Relaxed surfaces of Zr6Ti12O (R-3m)

Miller indices refer to the conventional cell with roughly a = 9.2 Å, c = 14.5 Å. A slab's termination, or an adsorbate's site, needn't be the most stable one. Unless it was free, the lattice is the bulk crystal's, which may come from another functional.

A (10-11) slab (2 O, 24 Ti and 12 Zr atoms), relaxed in r2SCAN with the first 13 atoms held:
38
Lattice="7.1672 0 0 -1.305 7.0474 0 0 0 27.0829" pbc="T T F"
Zr 5.364 1.5 12.245
Ti 0.229 3.795 12.155
Ti 2.172 6.131 12.155
Zr -0.807 6.633 12.53
Ti 2.385 2.002 12.62
Ti 4.328 4.338 12.62
Ti 0.138 1.806 14.542
Ti 2.172 4.155 14.463
Ti 4.111 6.582 14.542
Zr -0.807 4.603 14.901
Zr 1.189 7.003 14.901
Ti 4.419 2.286 14.952
O 5.862 1.086 15.869
Ti 1.4 0.714 7.679
Ti 3.413 3.123 7.695
Ti 5.415 5.541 7.679
Ti 5.761 1.17 8.023
Zr 0.557 3.541 7.993
Zr 2.482 5.855 7.993
O 7.159 0.007 8.958
Zr 3.342 1.165 9.837
Zr 5.326 3.549 9.837
Ti 0.139 5.846 9.839
Ti 0.429 1.58 10.224
Ti 4.386 6.338 10.224
Ti 2.382 3.981 10.334
Ti -1.186 6.948 16.813
Zr 2.111 2.227 16.852
Zr 4.057 4.566 16.852
Ti 1.053 5.086 17.205
Ti 4.462 0.352 17.29
Ti 6.329 2.596 17.29
Ti 1.991 0.208 18.911
Ti 6.02 5.052 18.911
Zr 4.032 2.608 19.289
Ti 1.058 3.205 19.322
Ti 2.903 5.424 19.322
Zr 6.37 0.663 19.581

A (01-11) slab (5 O, 60 Ti and 30 Zr atoms), relaxed in r2SCAN:
95
Lattice="9.1669 0 0 -4.5835 16.5303 0 0 0 24.7755" pbc="T T F"
Zr -1.603 9.844 7.497
Zr 1.603 9.844 7.497
Zr 0 15.377 7.458
O 4.583 2.92 7.554
Ti 0 4.413 7.712
Ti 3.123 4.373 7.716
Ti 6.044 4.373 7.716
Ti -3.054 15.497 7.823
Ti 3.054 15.497 7.823
Zr 4.583 7.084 7.871
Ti 4.583 10.011 7.852
Ti 3.162 1.447 8.012
Ti 6.005 1.447 8.012
Ti 0 12.35 8.008
Zr -2.998 12.512 7.966
Zr 2.998 12.512 7.966
Ti -1.42 6.756 8.133
Ti 1.42 6.756 8.133
Ti 0 1.268 8.155
Ti 4.583 3.119 9.806
Zr 0 8.689 9.849
Ti -1.471 14.161 9.785
Ti 1.471 14.161 9.785
Zr 1.613 3.163 9.85
Zr 7.553 3.163 9.85
Ti 3.132 8.809 9.864
Ti 6.035 8.809 9.864
Ti 4.583 14.382 9.91
O 0 12.671 10.048
Ti -1.524 11.228 10.147
Ti 1.524 11.228 10.147
Zr 4.583 0.204 10.213
Ti 1.544 0.173 10.285
Ti 7.623 0.173 10.285
Ti 0 5.647 10.33
Zr 3.075 5.77 10.278
Zr 6.092 5.77 10.278
Ti 4.583 11.273 10.258
Ti 0 12.955 12.071
Zr 0 1.876 12.224
Ti -1.478 7.408 12.187
Ti 1.478 7.408 12.187
Zr -3.021 12.929 12.16
Zr 3.021 12.929 12.16
Ti 3.071 1.966 12.306
Ti 6.096 1.966 12.306
Ti 4.583 7.508 12.269
O 0 5.937 12.388
Ti 4.583 4.365 12.506
Ti 3.071 9.907 12.47
Ti 6.096 9.907 12.47
Ti 1.478 4.465 12.588
Ti 7.689 4.465 12.588
Zr 0 9.998 12.551
Zr -1.563 15.475 12.616
Zr 1.563 15.475 12.616
Ti 4.583 15.448 12.704
Ti 0 6.226 14.446
Ti 4.583 0.6 14.518
Zr 3.075 6.104 14.497
Zr 6.092 6.104 14.497
Ti -1.544 11.701 14.49
Ti 1.544 11.701 14.49
Ti 1.524 0.645 14.628
Ti 7.643 0.645 14.628
Zr 4.583 11.669 14.563
O 4.583 15.733 14.728
Ti 3.132 3.065 14.911
Ti 6.035 3.065 14.911
Zr 0 3.184 14.926
Zr -1.613 8.711 14.925
Zr 1.613 8.711 14.925
Ti 0 14.022 14.866
Ti 4.583 8.754 14.969
Ti -3.113 14.243 14.991
Ti 3.113 14.243 14.991
Ti 1.42 5.117 16.643
Ti 7.747 5.117 16.643
Ti 0 10.606 16.621
Ti 3.162 10.426 16.764
Ti 6.005 10.426 16.764
Zr -1.585 15.891 16.81
Zr 1.585 15.891 16.81
Ti 4.583 16.054 16.767
Ti 4.583 1.862 16.923
Zr 4.583 4.789 16.905
Ti -1.529 12.906 16.952
Ti 1.529 12.906 16.952
Ti 0 7.46 17.063
Ti 3.123 7.5 17.059
Ti 6.044 7.5 17.059
O 4.583 8.954 17.221
Zr 1.603 2.029 17.278
Zr 7.564 2.029 17.278
Zr 4.583 13.026 17.317

A (0001) slab (3 O, 36 Ti and 18 Zr atoms), relaxed in r2SCAN with the first 19 atoms held:
57
Lattice="9.1669 0 0 -4.5835 7.9388 0 0 0 28.3269" pbc="T T F"
O 0 5.293 12.333
Zr 4.583 0.844 13.505
Zr 3.023 3.547 13.505
Zr 6.144 3.547 13.505
Ti 0 3.587 13.54
Ti -1.477 6.145 13.54
Ti 1.477 6.145 13.54
Ti 1.519 0.877 13.631
Ti 7.648 0.877 13.631
Ti 4.583 6.185 13.631
Ti 0 1.754 15.868
Ti -3.064 7.062 15.868
Ti 3.064 7.062 15.868
Ti 3.106 1.793 15.96
Ti 6.061 1.793 15.96
Zr -1.561 4.392 15.994
Zr 1.561 4.392 15.994
Ti 4.583 4.352 15.96
Zr 0 7.095 15.994
O 0 0 7.875
Zr 0 3.559 8.664
Zr -1.501 6.159 8.664
Zr 1.501 6.159 8.664
Ti 1.488 0.859 8.766
Ti 7.679 0.859 8.766
Ti 4.583 6.221 8.766
Ti 4.583 0.848 8.952
Ti 3.026 3.545 8.952
Ti 6.141 3.545 8.952
Ti 3.084 1.781 11.032
Ti 6.083 1.781 11.032
Ti 4.583 4.378 11.032
Zr 0 1.836 11.11
Ti -1.448 4.456 11.094
Ti 1.448 4.456 11.094
Zr -2.994 7.021 11.11
Ti 0 6.965 11.094
Zr 2.994 7.021 11.11
O 4.583 2.646 17.188
Zr 1.59 0.918 18.395
Zr 7.577 0.918 18.395
Ti 4.583 0.976 18.445
Ti 3.137 3.481 18.445
Ti 6.03 3.481 18.445
Ti 0 3.565 18.405
Zr 4.583 6.102 18.395
Ti -1.496 6.156 18.405
Ti 1.496 6.156 18.405
Ti -1.49 4.432 20.525
Ti 1.49 4.432 20.525
Ti 0 7.013 20.525
Ti 0 1.877 20.594
Ti -2.958 7 20.594
Ti 2.958 7 20.594
Zr 3.043 1.757 20.879
Zr 6.124 1.757 20.879
Zr 4.583 4.425 20.879

A (01-12) slab (2 O, 24 Ti and 12 Zr atoms), relaxed in r2SCAN:
38
Lattice="7.1672 0 0 0 9.1669 0 0 0 24.4383" pbc="T T F"
Ti 4.45 0 7.65
Zr 4.485 3.135 7.768
Zr 4.485 6.031 7.768
Zr 1.177 0 7.954
Ti 1.263 3.053 8.247
Ti 1.263 6.114 8.247
Ti 6.14 1.479 9.288
Ti 6.14 7.688 9.288
Ti 6.448 4.583 9.383
O 4.66 0 9.621
Ti 3.16 1.469 9.711
Ti 3.16 7.698 9.711
Ti 2.885 4.583 9.887
Zr 0.901 0 11.024
Ti 0.932 3.002 11.058
Ti 0.932 6.165 11.058
Ti 5.007 0 11.597
Zr 4.987 3.051 11.553
Zr 4.987 6.116 11.553
Ti 2.802 4.583 12.842
Zr 2.823 1.532 12.886
Zr 2.823 7.635 12.886
Ti 6.878 1.582 13.38
Zr 6.908 4.583 13.414
Ti 6.878 7.585 13.38
Ti 4.924 0 14.551
Ti 4.649 3.115 14.727
Ti 4.649 6.052 14.727
O 3.15 4.583 14.818
Ti 1.362 0 15.055
Ti 1.67 3.105 15.15
Ti 1.67 6.062 15.15
Ti 6.547 1.531 16.192
Ti 6.547 7.636 16.192
Zr 6.633 4.583 16.484
Zr 3.324 1.448 16.671
Zr 3.324 7.719 16.671
Ti 3.36 4.583 16.789

A (02-21) slab (3 O, 36 Ti and 18 Zr atoms), relaxed in r2SCAN with the first 23 atoms held:
57
Lattice="9.1669 0 0 -4.5835 10.0218 0 0 0 25.9815" pbc="T T F"
Ti 3.106 5.352 10.824
Ti 6.061 5.352 10.824
Ti 0 5.45 10.811
O 4.583 3.963 11.329
Ti 0 2.475 11.846
Ti 3.106 2.574 11.833
Ti 6.061 2.574 11.833
Ti 1.519 0.086 12.101
Ti 7.648 0.086 12.101
Zr 0 9.978 12.1
Ti 0 7.212 13.193
Zr -3.023 7.256 13.164
Zr 3.023 7.256 13.164
Zr -1.561 4.633 13.321
Zr 1.561 4.633 13.321
Ti 4.583 4.676 13.292
Ti 1.519 1.781 14.384
Ti 7.648 1.781 14.384
Zr 4.583 1.91 14.386
Ti 4.583 9.413 14.639
Ti -1.477 9.314 14.653
Ti 1.477 9.314 14.653
O 0 7.926 15.157
O 4.583 9.6 7.634
Ti -3.111 8.484 8.139
Ti 3.111 8.484 8.139
Zr 4.583 5.973 8.244
Ti 0 8.367 8.307
Ti -1.492 6.111 8.49
Ti 1.492 6.111 8.49
Ti 0 0.693 9.286
Zr 1.537 3.296 9.366
Ti 4.583 3.272 9.414
Zr 7.63 3.296 9.366
Zr 2.985 0.63 9.606
Zr 6.182 0.63 9.606
Zr 4.583 7.959 10.631
Ti -1.531 7.845 10.651
Ti 1.531 7.845 10.651
Ti 4.583 6.391 15.716
Ti -1.483 6.557 15.732
Ti 1.483 6.557 15.732
Ti 3.026 4.018 15.868
Ti 6.141 4.018 15.868
Zr 0 3.995 15.97
Ti 0 1.26 16.787
Zr 2.997 1.262 16.92
Zr 6.17 1.262 16.92
Zr -3.037 8.645 17.135
Ti 0 8.614 17.087
Zr 3.037 8.645 17.135
Ti 3.025 5.831 17.991
Ti 6.142 5.831 17.991
Ti 4.583 3.636 18.133
Ti -1.517 3.545 18.319
Ti 1.517 3.545 18.319
Zr 0 5.979 18.417

A (11-20) slab (3 O, 36 Ti and 18 Zr atoms), relaxed in r2SCAN:
57
Lattice="7.1672 0 0 2.6099 10.7067 0 0 0 27.2881" pbc="T T F"
Zr 6.914 1.832 7.488
Zr 2.863 8.875 7.488
Ti 6.96 5.18 7.676
Ti 2.817 5.527 7.676
Ti 3.575 1.431 7.826
Ti 6.202 9.276 7.826
O 1.305 5.353 9.001
Ti 1.464 0.332 9.13
Ti 1.74 3.274 9.057
Zr 4.683 3.834 9.066
Zr 5.094 6.872 9.066
Ti 8.037 7.432 9.057
Ti 8.313 10.375 9.13
Ti 7.029 5.069 10.518
Ti 2.748 5.638 10.518
Ti 3.629 1.441 10.61
Zr 6.655 2.047 10.584
Zr 3.122 8.66 10.584
Ti 6.149 9.265 10.61
Zr 1.774 3.329 12.078
Ti 4.787 3.933 12.116
Ti 4.99 6.774 12.116
Zr 8.003 7.378 12.078
Ti 1.433 0.317 12.173
Ti 8.345 10.39 12.173
O 0 0 13.644
Zr 3.78 1.496 13.644
Ti 6.706 2.045 13.644
Ti 6.924 5.014 13.644
Ti 2.854 5.692 13.644
Ti 3.071 8.661 13.644
Zr 5.997 9.21 13.644
Ti 1.433 0.317 15.115
Ti 8.345 10.39 15.115
Zr 1.774 3.329 15.21
Ti 4.787 3.933 15.172
Ti 4.99 6.774 15.172
Zr 8.003 7.378 15.21
Ti 3.629 1.441 16.678
Zr 6.655 2.047 16.704
Zr 3.122 8.66 16.704
Ti 6.149 9.265 16.678
Ti 7.029 5.069 16.77
Ti 2.748 5.638 16.77
Ti 1.464 0.332 18.159
Ti 1.74 3.274 18.231
Zr 4.683 3.834 18.222
Zr 5.094 6.872 18.222
Ti 8.037 7.432 18.231
Ti 8.313 10.375 18.159
O 1.305 5.353 18.287
Ti 3.575 1.431 19.462
Ti 6.202 9.276 19.462
Ti 6.96 5.18 19.612
Ti 2.817 5.527 19.612
Zr 6.914 1.832 19.8
Zr 2.863 8.875 19.8

A (10-10) slab (4 O, 48 Ti and 24 Zr atoms), relaxed in r2SCAN with the first 29 atoms held:
76
Lattice="9.1669 0 0 0 14.4992 0 0 0 24.7408" pbc="T T F"
Zr 0 1.172 10.991
Ti 3.064 1.298 11.023
Ti 6.103 1.298 11.023
Zr 3.023 6.005 11.047
Zr 6.144 6.005 11.047
Ti 3.106 10.873 10.999
Ti 6.061 10.873 10.999
Ti 0 10.964 11.038
Ti 0 6.04 11.087
Ti 4.583 3.535 11.9
Ti 1.477 3.627 11.94
Ti 7.69 3.627 11.94
Zr 1.561 8.494 11.892
Ti 4.583 8.46 11.852
Zr 7.606 8.494 11.892
Ti 1.519 13.201 11.915
Ti 7.648 13.201 11.915
Zr 4.583 13.327 11.948
O 0 4.833 12.793
Ti 1.477 6.04 13.645
Ti 7.69 6.04 13.645
Zr 4.583 10.838 13.637
Zr 1.561 1.172 13.694
Ti 4.583 1.207 13.733
Zr 7.606 1.172 13.694
Ti 4.583 6.131 13.685
Ti 1.519 10.964 13.67
Ti 7.648 10.964 13.67
Ti 0 3.627 14.498
O 0 0.276 7.709
Zr 4.583 5.977 8.317
Ti 1.507 1.213 8.427
Ti 7.66 1.213 8.427
Zr 1.488 10.693 8.405
Zr 7.679 10.693 8.405
Ti 4.583 10.796 8.487
Ti 4.583 1.396 8.624
Ti 1.438 6.227 8.574
Ti 7.729 6.227 8.574
Ti 0 13.238 8.975
Zr 0 3.677 9.248
Ti 3.121 8.442 9.327
Ti 6.046 8.442 9.327
Zr 2.972 13.262 9.298
Zr 6.195 13.262 9.298
Ti 3.073 3.597 9.413
Ti 6.094 3.597 9.413
Ti 0 8.42 9.389
O 4.583 9.663 10.15
Zr 3.044 3.633 14.544
Zr 6.123 3.633 14.544
Ti 3.048 8.382 14.547
Ti 6.119 8.382 14.547
Ti 0 13.217 14.503
Ti 3.096 13.276 14.58
Ti 6.071 13.276 14.58
Zr 0 8.495 14.718
O 4.583 14.475 15.424
Ti 0 1.205 16.199
Ti 3.056 6.022 16.154
Ti 6.111 6.022 16.154
Ti 0 10.979 16.208
Ti 3.117 1.182 16.267
Ti 6.05 1.182 16.267
Zr 2.983 10.852 16.316
Zr 6.184 10.852 16.316
Zr 0 5.95 16.371
Ti 4.583 8.19 16.854
Ti 1.429 3.381 17.015
Ti 7.738 3.381 17.015
Ti 1.751 8.319 17.066
Ti 7.416 8.319 17.066
Ti 4.583 13.331 17.079
Zr 1.497 13.397 17.177
Zr 7.67 13.397 17.177
Zr 4.583 3.657 17.279

A (10-12) slab (6 O, 72 Ti and 36 Zr atoms), relaxed in r2SCAN with the first 38 atoms held:
114
Lattice="9.1669 0 0 0 21.5017 0 0 0 24.6213" pbc="T T F"
Zr 1.561 5.994 11.107
Zr 7.606 5.994 11.107
Zr 4.583 13.203 11.069
Ti 1.477 20.387 11.1
Ti 7.69 20.387 11.1
Ti 4.583 5.988 11.159
Ti 1.519 13.264 11.184
Ti 7.648 13.264 11.184
Ti 4.583 20.42 11.194
O 4.583 3.915 11.418
Ti 4.583 8.912 11.643
Zr 1.561 1.836 11.73
Ti 4.583 1.842 11.678
Zr 7.606 1.836 11.73
Ti 1.477 8.944 11.737
Ti 7.69 8.944 11.737
Ti 1.519 16.068 11.653
Ti 7.648 16.068 11.653
Zr 4.583 16.128 11.768
Ti 3.106 4.099 12.884
Ti 6.061 4.099 12.884
Ti 0 11.201 12.944
Zr 3.023 11.207 12.892
Zr 6.144 11.207 12.892
Zr 0 18.416 12.853
Ti 0 4.131 12.978
Ti 3.064 18.477 12.968
Ti 6.103 18.477 12.968
O 0 9.128 13.203
Ti 0 14.125 13.427
Ti 3.064 21.281 13.437
Ti 6.103 21.281 13.437
Zr 3.023 7.049 13.514
Zr 6.144 7.049 13.514
Ti 0 7.055 13.462
Ti 3.106 14.157 13.521
Ti 6.061 14.157 13.521
Zr 0 21.341 13.552
Zr 4.583 2.717 7.579
Zr 1.456 16.963 7.657
Ti 4.583 17.02 7.681
Zr 7.71 16.963 7.657
Ti 1.681 9.795 7.772
Ti 7.486 9.795 7.772
Ti 1.46 2.607 7.859
Ti 7.707 2.607 7.859
O 4.583 15.088 7.935
Ti 4.583 9.899 8.001
Ti 4.583 13.124 8.013
Zr 4.583 5.77 8.139
Ti 1.433 19.958 8.238
Ti 4.583 20.02 8.17
Ti 7.734 19.958 8.238
Ti 1.464 5.442 8.263
Ti 7.703 5.442 8.263
Zr 1.752 12.804 8.257
Zr 7.415 12.804 8.257
Zr 0 7.98 9.245
Ti 3.056 15.182 9.305
Ti 6.111 15.182 9.305
Zr 3.073 0.74 9.353
Zr 6.094 0.74 9.353
Ti 0 0.766 9.372
Ti 3.069 7.995 9.447
Ti 6.098 7.995 9.447
Ti 0 15.088 9.459
O 0 20.163 9.648
Ti 0 3.669 9.92
Ti 3.146 3.788 9.878
Ti 6.021 3.788 9.878
Zr 0 11.007 9.905
Ti 0 18.042 9.901
Zr 3.056 18.184 9.895
Zr 6.111 18.184 9.895
Ti 2.998 10.821 9.965
Ti 6.169 10.821 9.965
Zr 4.583 2.036 14.717
Ti 1.585 2.222 14.656
Ti 7.582 2.222 14.656
Ti 1.438 9.255 14.743
Ti 7.729 9.255 14.743
Ti 4.583 9.374 14.701
Zr 1.528 16.361 14.726
Zr 7.639 16.361 14.726
Ti 4.583 16.502 14.72
O 4.583 14.382 14.973
Ti 1.515 5.048 15.174
Ti 7.652 5.048 15.174
Ti 4.583 12.277 15.249
Ti 4.583 19.457 15.163
Zr 1.511 12.303 15.268
Zr 7.656 12.303 15.268
Ti 1.528 19.363 15.316
Ti 7.639 19.363 15.316
Zr 4.583 5.063 15.376
Zr 2.831 0.239 16.365
Zr 6.336 0.239 16.365
Ti 3.119 7.601 16.358
Ti 6.048 7.601 16.358
Ti 3.15 14.586 16.383
Ti 6.017 14.586 16.383
Zr 0 7.273 16.482
Ti 0 14.524 16.452
Ti 0 3.144 16.621
Ti 0 21.42 16.608
O 0 19.457 16.686
Ti 2.902 3.247 16.849
Ti 6.265 3.247 16.849
Ti 3.124 10.436 16.762
Ti 6.043 10.436 16.762
Ti 0 17.524 16.94
Zr 0 10.326 17.042
Zr 3.127 17.581 16.964
Zr 6.04 17.581 16.964

A (12-32) slab (4 O, 48 Ti and 24 Zr atoms), relaxed in r2SCAN with the first 29 atoms held:
76
Lattice="11.0202 0 0 1.6974 11.5118 0 0 0 26.0742" pbc="T T F"
Ti 2.346 3.839 11.104
Ti 9.085 0.008 11.196
Ti 6.654 7.668 11.191
Zr 10.851 2.39 11.752
Zr 4.043 6.232 11.812
Ti 8.256 10.095 11.762
O 7.208 0.562 11.926
Zr 1.049 6.405 12.039
Ti 7.856 2.542 12.089
Zr 5.261 10.246 12.099
Ti 5.33 1.117 12.656
Ti 9.459 4.968 12.66
Ti 2.746 8.797 12.747
Ti 2.407 1.413 13.045
Ti 6.654 5.249 13.029
Zr 10.771 9.081 12.983
Ti 3.949 3.738 13.594
Ti 8.195 7.574 13.579
Zr 12.549 11.417 13.64
Ti 7.856 0.189 13.876
Ti 1.144 4.018 13.964
Ti 5.272 7.87 13.968
Ti 2.746 6.445 14.534
Zr 7.039 10.252 14.525
Zr 9.553 2.582 14.584
O 3.395 8.424 14.698
Zr 6.559 2.755 14.812
Zr 10.771 6.596 14.871
Ti 4.044 10.403 14.862
Ti 2.474 8.704 7.939
Zr 10.885 7.387 8.245
Ti 6.641 3.729 8.317
Ti 3.752 11.173 8.386
Ti 3.59 3.647 8.609
Ti 12.147 11.248 8.592
Ti 7.963 7.183 8.674
O 1.714 4.182 9.032
Zr 5.216 6.132 8.971
Zr 9.51 9.801 9.053
Ti 1.049 2.193 9.159
Ti 2.199 6.227 9.308
Zr 6.514 9.854 9.261
Zr 8.989 2.397 9.355
Ti 10.893 4.783 9.804
Ti 6.587 0.932 9.972
Ti 3.974 8.607 10.082
Zr 3.59 1.25 10.218
Ti 7.901 5.155 10.348
Ti 12.203 8.943 10.301
Zr 5.411 3.619 10.876
Ti 9.526 7.435 10.868
Ti 2.69 11.253 10.892
Ti 3.96 1.384 15.508
Ti 8.272 5.193 15.46
Ti 1.541 8.892 15.525
Ti 1.101 1.521 15.708
Ti 9.562 9.244 15.698
Zr 5.183 5.364 15.768
Ti 11.227 11.419 16.248
Ti 2.623 3.809 16.257
Zr 7.009 7.755 16.373
Ti 6.764 0.391 16.575
Ti 4.071 8.048 16.606
Ti 10.743 4.268 16.834
Ti 8.357 2.911 17.22
Zr 1.62 6.527 17.345
Zr 5.844 10.707 17.344
Ti 9.563 6.834 17.467
O 8.894 4.873 17.573
Zr 2.801 10.706 17.566
Zr 5.406 2.676 17.675
Ti 11.144 9.252 17.924
Ti 2.547 1.775 17.967
Ti 7.014 5.442 17.963
Zr 10.661 1.594 18.197
Ti 8.497 9.359 18.201

A (0001) slab (6 O, 72 Ti and 36 Zr atoms), relaxed in r2SCAN:
114
Lattice="9.1669 0 0 0 15.8776 0 0 0 29.4992" pbc="T T F"
O 0 15.866 7.875
Zr 4.583 11.332 8.408
Zr 1.552 6.21 8.591
Zr 7.615 6.21 8.591
Zr 0 3.6 8.651
Zr 3.109 14.04 8.718
Zr 6.058 14.04 8.718
Ti 0 14.146 8.727
Ti 1.488 0.84 8.776
Ti 7.679 0.84 8.776
Ti 4.583 0.868 8.901
Ti 4.583 5.973 8.882
Ti 0 8.883 8.936
Ti 3.07 3.528 8.988
Ti 6.097 3.528 8.988
Ti 3.025 8.923 8.952
Ti 6.142 8.923 8.952
Ti 1.604 11.402 9.003
Ti 7.563 11.402 9.003
Ti 3.093 1.728 11.035
Ti 6.074 1.728 11.035
Ti 0 6.987 11.01
Ti 0 12.331 11.04
Zr 0 1.86 11.09
Ti 4.583 4.341 11.134
Ti 1.45 4.483 11.051
Ti 7.716 4.483 11.051
Zr 3.028 6.998 11.085
Zr 6.139 6.998 11.085
Ti 1.44 9.644 11.126
Ti 7.727 9.644 11.126
Ti 3.181 12.381 11.068
Ti 5.986 12.381 11.068
Zr 1.547 14.922 11.107
Zr 7.62 14.922 11.107
Ti 4.583 14.955 11.098
Zr 4.583 9.826 11.163
O 0 5.317 12.285
O 4.583 13.273 12.328
Zr 4.583 0.875 13.546
Zr 2.983 3.524 13.519
Zr 6.184 3.524 13.519
Ti 0 3.62 13.511
Ti 1.493 6.148 13.481
Ti 7.674 6.148 13.481
Zr 1.571 11.481 13.513
Zr 7.596 11.481 13.513
Ti 4.583 11.569 13.539
Ti 3.085 14.095 13.526
Ti 6.082 14.095 13.526
Ti 1.521 0.845 13.621
Ti 7.646 0.845 13.621
Zr 0 8.777 13.566
Ti 4.583 6.192 13.665
Ti 3.056 8.795 13.662
Ti 6.111 8.795 13.662
Ti 0 14.124 13.666
Ti 0 1.753 15.833
Ti 3.056 7.083 15.838
Ti 6.111 7.083 15.838
Ti 4.583 9.685 15.834
Zr 0 7.101 15.933
Ti 1.521 15.032 15.878
Ti 7.646 15.032 15.878
Ti 3.085 1.782 15.973
Ti 6.082 1.782 15.973
Ti 4.583 4.309 15.96
Zr 1.571 4.396 15.986
Zr 7.596 4.396 15.986
Ti 1.493 9.73 16.018
Ti 7.674 9.73 16.018
Ti 0 12.258 15.989
Zr 2.983 12.353 15.98
Zr 6.184 12.353 15.98
Zr 4.583 15.003 15.953
O 4.583 2.605 17.171
O 0 10.561 17.214
Zr 4.583 6.052 18.337
Ti 4.583 0.923 18.401
Zr 1.547 0.955 18.393
Zr 7.62 0.955 18.393
Ti 3.181 3.497 18.431
Ti 5.986 3.497 18.431
Ti 1.44 6.234 18.374
Ti 7.727 6.234 18.374
Zr 3.028 8.88 18.415
Zr 6.139 8.88 18.415
Ti 1.45 11.394 18.448
Ti 7.716 11.394 18.448
Ti 4.583 11.537 18.365
Zr 0 14.018 18.409
Ti 0 3.547 18.459
Ti 0 8.89 18.489
Ti 3.093 14.149 18.464
Ti 6.074 14.149 18.464
Ti 1.604 4.475 20.497
Ti 7.563 4.475 20.497
Ti 3.025 6.954 20.547
Ti 6.142 6.954 20.547
Ti 3.07 12.35 20.511
Ti 6.097 12.35 20.511
Ti 0 6.995 20.563
Ti 4.583 9.905 20.617
Ti 4.583 15.009 20.598
Ti 1.488 15.038 20.723
Ti 7.679 15.038 20.723
Ti 0 1.732 20.772
Zr 3.109 1.837 20.782
Zr 6.058 1.837 20.782
Zr 0 12.277 20.848
Zr 1.552 9.667 20.908
Zr 7.615 9.667 20.908
Zr 4.583 4.546 21.092
O 0 0.011 21.625

A (02-21) slab (6 O, 72 Ti and 36 Zr atoms), relaxed in r2SCAN:
114
Lattice="11.0202 0 0 -3.3948 16.6729 0 0 0 26.4856" pbc="T T F"
O 10.654 0.245 7.393
Ti 5.67 16.08 8.03
Zr 7.346 1.74 8.148
Ti 10.231 1.973 8.116
Ti 1.616 7.529 8.204
Zr 0.086 10.085 8.171
Ti 2.95 10.586 8.24
Ti 0.462 4.966 8.361
Ti -1.031 7.208 8.416
Ti 1.543 12.85 8.368
Ti 4.186 13.072 8.396
Ti 8.83 4.461 8.551
Ti 2.934 15.496 8.607
Ti -2.768 16.433 9.035
Zr 3.709 0.028 9.307
Zr 6.186 5.566 9.262
Zr 7.425 8.396 9.271
Ti 4.883 2.827 9.397
Ti 8.633 11.18 9.401
Zr -1.014 13.873 9.359
Zr 1.773 2.42 9.624
Zr 3.125 5.412 9.597
Zr 5.568 10.811 9.595
Zr 6.938 13.882 9.635
Ti 4.406 8.076 9.718
Zr 1.907 9.182 10.518
Zr 9.214 0.773 10.556
Ti 6.237 0.643 10.71
Ti 7.43 3.285 10.709
Ti -0.67 3.7 10.749
Ti 0.543 6.451 10.699
Ti -1.059 8.947 10.706
Ti 0.17 11.578 10.72
Ti 3.074 12.05 10.725
Ti 8.779 6.065 10.779
Ti 1.594 14.48 10.791
Ti 4.383 14.756 10.847
O 5.544 2.543 11.311
O -1.717 10.846 11.318
Ti -1.257 15.715 11.614
Ti 3.669 1.717 11.766
Ti 4.918 4.494 11.753
Ti 6.089 7.295 11.762
Ti 7.42 10.03 11.76
Ti -2.33 12.793 11.768
Zr 1.928 4.198 12.108
Zr 5.693 12.487 12.113
Ti 0.687 1.417 12.166
Ti 3.245 6.959 12.179
Ti 4.477 9.679 12.178
Ti 7.043 15.251 12.25
Ti 6.186 2.242 13.235
Ti -0.626 5.328 13.242
Zr 0.633 8.104 13.199
Ti -1.071 10.568 13.244
Zr 1.89 10.883 13.212
Zr 0.168 13.389 13.217
Zr 1.448 16.127 13.233
Zr 9.155 2.507 13.269
Zr 7.433 5.014 13.273
Zr 8.69 7.792 13.287
Ti 3.137 13.654 13.25
Zr 4.48 16.442 13.253
Ti 2.28 0.646 14.235
Ti 4.846 6.217 14.307
Ti 6.078 8.937 14.307
Ti -2.384 14.479 14.319
Zr 3.63 3.41 14.372
Zr 7.394 11.699 14.378
Ti 0.633 3.104 14.717
Ti 1.903 5.867 14.725
Ti 3.234 8.601 14.724
Ti 4.404 11.402 14.732
Ti 5.653 14.18 14.72
Ti 10.58 0.181 14.871
O 0.02 5.051 15.167
O 3.779 13.353 15.174
Ti 4.94 1.14 15.639
Ti 7.729 1.417 15.694
Ti 0.543 9.831 15.707
Ti -1.028 12.196 15.736
Ti 6.249 3.847 15.76
Ti 9.152 4.319 15.766
Ti -0.638 6.949 15.779
Ti 8.78 9.445 15.786
Ti 1.893 12.611 15.777
Ti 3.086 15.254 15.776
Zr 0.109 15.124 15.929
Zr 7.416 6.715 15.968
Ti 4.917 7.82 16.768
Zr 2.385 2.014 16.85
Zr 3.755 5.085 16.89
Zr 6.198 10.484 16.889
Zr 7.55 13.477 16.861
Zr 10.336 2.023 17.127
Ti 0.689 4.717 17.085
Ti 4.44 13.07 17.088
Zr 1.898 7.501 17.215
Zr 3.137 10.331 17.223
Zr 5.614 15.868 17.178
Ti -2.324 16.137 17.45
Ti 6.389 0.4 17.879
Ti 0.493 11.435 17.934
Ti 5.136 2.824 18.09
Ti 7.78 3.047 18.118
Ti -0.666 8.689 18.07
Ti -2.16 10.93 18.125
Ti 6.373 5.311 18.245
Zr 9.237 5.812 18.314
Ti 7.707 8.367 18.281
Zr 1.977 14.157 18.337
Ti -0.909 13.923 18.37
Ti 0.258 16.49 18.456
O -1.331 15.652 19.093
